Relaxed structures from a DFT study of N at the coincidence interface of Rh(111) with TiN(001)

They can include metastable forms and reference structures, such as a clean host or a free molecule. Learned potentials proposed many of the starting structures, and made any amorphous part.

A slab (N45Rh96Ti44), relaxed in r2SCAN with the first 38 atoms held:
185
Lattice="-2.6874 9.3093 0 -10.7495 0 0 0 0 32.61" pbc="T T F"
N -4.193 0.887 12.735
N -5.904 3.469 12.844
N -7.606 6.022 12.847
N -11.761 6.814 12.827
N -0.064 0.025 12.911
Ti -2.164 0.435 12.9
Ti -6.222 1.343 12.895
N -8.317 1.757 12.895
N -1.761 2.547 12.899
Ti -3.831 2.932 12.887
Ti -7.936 3.831 12.899
N -10.029 4.297 12.882
N -3.457 5.067 12.876
Ti -5.543 5.539 12.877
Ti -9.648 6.369 12.945
Ti -3.11 7.27 12.93
N -5.158 7.612 12.86
Ti -7.256 8.15 12.896
N -9.307 8.539 12.862
Ti -10.439 2.173 12.973
Ti -1.404 4.754 12.988
Ti -11.348 8.917 12.976
Rh -7.676 2.021 15.012
Rh -2.211 2.111 14.989
Rh -6.253 4.283 15.011
Rh -3.568 4.478 14.965
Rh -7.611 6.613 14.961
Rh -4.902 6.829 14.988
Rh -8.946 8.991 14.985
Rh -3.489 9.085 15.049
Rh -9.053 4.38 15.123
Rh -4.891 2.052 15.178
Rh -2.175 6.724 15.238
Rh -6.227 9.084 15.172
Rh -10.323 6.718 15.317
Rh -10.283 2.064 15.375
Rh -11.627 4.394 15.357
Rh -11.631 9.037 15.354
N -4.328 9.086 5.434
N -2.182 0.579 6.447
N -6.294 1.322 6.498
N -10.426 2.167 6.526
N -3.839 3.025 6.513
N -7.979 3.861 6.515
N -1.362 4.702 6.525
N -5.529 5.563 6.515
N -9.672 6.397 6.513
N -7.243 8.094 6.503
N -11.409 8.93 6.523
Ti -0.022 0.003 6.58
N -3.018 7.127 6.594
Ti -5.128 7.644 6.569
Ti -4.277 0.957 6.661
Ti -8.342 1.751 6.681
Ti -1.745 2.677 6.694
Ti -5.917 3.453 6.678
Ti -10.028 4.278 6.692
Ti -3.453 5.119 6.703
Ti -7.616 5.97 6.675
Ti -11.748 6.776 6.694
Ti -9.329 8.49 6.675
N -0.03 0.039 8.647
Ti -2.099 0.447 8.641
N -4.192 0.895 8.623
N -5.902 3.435 8.648
N -5.16 7.662 8.631
Ti -7.223 8.092 8.646
N -9.32 8.51 8.649
Ti -6.27 1.316 8.665
N -8.349 1.739 8.66
Ti -10.43 2.13 8.685
N -1.746 2.583 8.669
Ti -3.822 2.995 8.677
Ti -7.979 3.863 8.684
N -10.051 4.273 8.668
Ti -1.374 4.687 8.694
N -3.449 5.123 8.677
Ti -5.521 5.563 8.679
N -7.603 5.974 8.652
Ti -9.676 6.403 8.686
N -11.754 6.806 8.665
Ti -3.086 7.259 8.685
Ti -11.408 8.927 8.684
Ti -4.185 0.888 10.692
Ti -8.349 1.735 10.749
Ti -1.735 2.574 10.746
Ti -5.906 3.452 10.72
Ti -7.618 5.999 10.733
Ti -5.156 7.642 10.74
Ti -9.325 8.519 10.729
Ti -0.032 0.042 10.771
N -2.104 0.452 10.783
N -6.273 1.324 10.792
N -10.417 2.157 10.833
N -3.82 3.004 10.795
N -7.977 3.857 10.811
Ti -10.051 4.28 10.768
N -1.372 4.694 10.837
Ti -3.44 5.097 10.761
N -5.529 5.551 10.796
N -9.682 6.398 10.817
Ti -11.755 6.816 10.774
N -3.085 7.232 10.817
N -7.24 8.089 10.785
N -11.4 8.936 10.825
Rh -6.308 1.254 17.31
Rh -3.595 1.29 17.347
Rh -7.642 3.592 17.307
Rh -4.936 3.609 17.323
Rh -6.279 5.912 17.261
Rh -3.609 5.963 17.317
Rh -7.638 8.236 17.3
Rh -4.934 8.281 17.338
Rh -0.93 1.275 17.405
Rh -2.281 3.616 17.377
Rh -8.96 5.928 17.388
Rh -8.95 1.285 17.491
Rh -10.299 3.605 17.502
Rh -11.653 5.928 17.502
Rh -13.008 8.255 17.453
Rh -10.295 8.27 17.464
Rh -4.938 0.495 19.528
Rh -6.281 2.829 19.523
Rh -3.609 2.83 19.539
Rh -7.61 5.151 19.529
Rh -4.943 5.156 19.503
Rh -6.282 7.473 19.508
Rh -10.325 0.5 19.602
Rh -7.607 0.501 19.603
Rh -2.269 0.503 19.554
Rh -8.951 2.83 19.614
Rh -0.928 2.828 19.593
Rh -10.299 5.154 19.619
Rh -2.279 5.157 19.584
Rh -11.657 7.483 19.618
Rh -8.948 7.477 19.572
Rh -3.62 7.485 19.563
Rh -4.943 2.045 21.76
Rh -2.264 2.047 21.764
Rh -10.315 2.056 21.788
Rh -7.617 2.053 21.783
Rh -11.661 4.38 21.784
Rh -8.958 4.38 21.784
Rh -6.279 4.372 21.761
Rh -3.609 4.377 21.759
Rh -10.307 6.709 21.792
Rh -7.617 6.698 21.764
Rh -4.947 6.701 21.751
Rh -2.257 6.704 21.78
Rh -11.656 9.039 21.793
Rh -8.962 9.029 21.777
Rh -6.288 9.026 21.755
Rh -3.603 9.029 21.774
Rh -3.601 1.268 23.944
Rh -0.915 1.274 23.946
Rh -4.941 3.596 23.949
Rh -2.26 3.6 23.945
Rh -6.281 5.924 23.948
Rh -3.604 5.925 23.944
Rh -4.946 8.25 23.945
Rh -8.969 1.278 23.964
Rh -6.279 1.271 23.959
Rh -10.314 3.606 23.958
Rh -7.62 3.601 23.962
Rh -11.66 5.93 23.959
Rh -8.963 5.93 23.962
Rh -7.624 8.25 23.953
Rh -13.006 8.256 23.954
Rh -10.311 8.259 23.964
Rh -10.318 0.499 26.105
Rh -7.626 0.499 26.114
Rh -4.937 0.49 26.11
Rh -2.255 0.494 26.099
Rh -8.971 2.829 26.112
Rh -6.282 2.82 26.113
Rh -3.598 2.818 26.1
Rh -0.912 2.825 26.101
Rh -7.625 5.149 26.114
Rh -4.94 5.145 26.104
Rh -10.317 5.155 26.109
Rh -2.257 5.152 26.101
Rh -11.661 7.482 26.108
Rh -8.969 7.479 26.114
Rh -6.282 7.471 26.107
Rh -3.6 7.477 26.101
